Relaxed surfaces of CdZn3Te4 (I-42m)

Miller indices refer to the conventional cell with roughly a = 6.2 Å, c = 12.4 Å. A slab's termination, or an adsorbate's site, needn't be the most stable one. Unless it was free, the lattice is the bulk crystal's, which may come from another functional.

A (110) slab (3 Cd, 12 Te and 9 Zn atoms), relaxed in r2SCAN with the first 8 atoms held:
24
Lattice="7.6085 0 0 -2.5053 7.1842 0 0 0 25.5022" pbc="T T F"
Zn 0 0 11.596
Te -0.101 2.643 11.596
Cd 2.552 3.592 11.596
Te 2.574 6.41 11.596
Te -1.19 6.25 13.692
Zn 3.804 0 13.799
Zn -1.253 3.592 13.799
Te 3.867 2.658 13.906
Te -0.084 2.905 7.037
Te 2.332 6.307 7.037
Cd 7.257 0.25 7.719
Zn 2.196 3.845 7.761
Te 3.889 2.642 9.291
Zn -1.204 3.564 9.326
Zn 1.342 7.147 9.326
Te -1.157 6.226 9.53
Te 0.058 2.775 15.956
Te 2.502 6.216 15.956
Zn 2.602 3.557 16.091
Cd -2.43 7.131 16.109
Zn 3.447 0.226 17.653
Zn 6.025 3.855 17.653
Te 3.764 2.731 18.307
Te -1.23 6.279 18.514

A (102) slab (5 Cd, 20 Te and 15 Zn atoms), relaxed in r2SCAN:
40
Lattice="6.2312 0 0 0 17.5845 0 0 0 23.3675" pbc="T T F"
Te 1.71 8.783 6.992
Te 1.406 4.508 7.109
Te 1.487 17.4 7.114
Te 1.518 13.116 7.212
Cd 2.755 2.186 7.771
Zn 2.77 6.583 7.837
Zn 2.782 10.963 7.855
Zn 2.769 15.284 7.874
Zn 0.145 4.356 9.416
Cd 0.178 8.761 9.358
Zn 0.125 13.136 9.446
Te 4.86 15.343 9.404
Zn 0.152 17.535 9.375
Te 4.881 2.146 9.545
Te 4.74 6.472 9.516
Te 4.724 11.032 9.548
Zn 3.226 2.154 11.632
Te 1.717 4.358 11.595
Te 1.564 0.053 11.651
Zn 3.23 6.544 11.684
Zn 3.226 10.934 11.736
Te 1.564 13.035 11.717
Cd 3.211 15.336 11.684
Te 1.717 8.73 11.772
Te 4.724 2.056 13.82
Te 4.881 10.942 13.823
Te 4.74 6.616 13.851
Zn 0.125 17.537 13.922
Cd 0.178 4.327 14.009
Zn 0.145 8.732 13.951
Zn 0.152 13.138 13.992
Te 4.86 15.33 13.964
Zn 2.782 2.126 15.513
Zn 2.77 6.506 15.53
Zn 2.769 15.389 15.494
Cd 2.755 10.903 15.597
Te 1.518 17.557 16.156
Te 1.406 8.58 16.258
Te 1.487 13.273 16.253
Te 1.71 4.305 16.376

A (001) slab (3 Cd, 12 Te and 9 Zn atoms), relaxed in r2SCAN:
24
Lattice="6.2312 0 0 0 6.2312 0 0 0 32.9886" pbc="T T F"
Zn 0 3.116 8.526
Te 4.589 1.304 8.601
Te 1.642 4.927 8.601
Zn 0 0 10.277
Cd 3.116 3.116 10.264
Te 1.475 1.495 11.901
Te 4.756 4.736 11.901
Zn 3.116 0 13.377
Zn 0 3.116 13.403
Te 4.595 1.629 14.881
Te 1.636 4.603 14.881
Cd 0 0 16.494
Zn 3.116 3.116 16.494
Te 1.636 1.629 18.108
Te 4.595 4.603 18.108
Zn 3.116 0 19.611
Zn 0 3.116 19.585
Te 4.756 1.495 21.087
Te 1.475 4.736 21.087
Zn 0 0 22.712
Cd 3.116 3.116 22.725
Te 1.642 1.304 24.388
Te 4.589 4.927 24.388
Zn 0 3.116 24.462

A (103) slab (6 Cd, 24 Te and 18 Zn atoms), relaxed in r2SCAN with the first 18 atoms held:
48
Lattice="11.6424 0 0 3.3351 12.0079 0 0 0 24.7167" pbc="T T F"
Te 4.876 0.341 10.636
Te 6.543 6.345 10.636
Cd 8.277 4.168 11.077
Cd 9.945 10.172 11.077
Te 10.885 5.139 11.518
Te 12.553 11.143 11.518
Zn 12.431 3.015 11.938
Zn 14.098 9.019 11.938
Te 3.289 3.858 12.275
Te 4.957 9.862 12.275
Zn 4.942 1.861 12.799
Zn 6.61 7.865 12.799
Te 7.388 2.72 13.324
Te 9.056 8.724 13.324
Zn 9.096 0.707 13.661
Zn 10.763 6.711 13.661
Te 11.516 1.73 14.081
Te 13.183 7.734 14.081
Te 13.047 11.047 6.918
Te 4.435 4.012 7.887
Te 6.028 9.968 7.937
Cd 3.289 9.511 8.005
Cd 2.325 2.592 8.572
Te 8.364 2.627 8.727
Te 9.986 8.646 8.652
Zn 9.515 0.295 9.093
Zn 5.901 2.163 9.052
Zn 7.495 8.172 9.054
Zn 11.513 7.014 9.841
Te 2.446 7.41 9.8
Te 0.536 1.237 9.957
Zn 4.101 5.362 10.189
Zn 5.74 11.303 10.173
Cd 3.248 5.554 14.57
Cd 4.942 11.483 14.604
Zn 7.799 4.78 14.846
Te 4.326 0.354 14.885
Te 5.867 6.531 14.994
Zn 11.692 3.727 15.691
Zn 13.541 9.723 15.744
Zn 9.501 10.01 15.666
Te 9.962 5.57 15.938
Te 11.68 11.47 15.878
Zn 3.35 2.257 16.081
Zn 6.198 8.641 16.632
Te 4.117 10.179 16.944
Te 2.266 4.272 16.965
Te 8.368 9.159 17.746
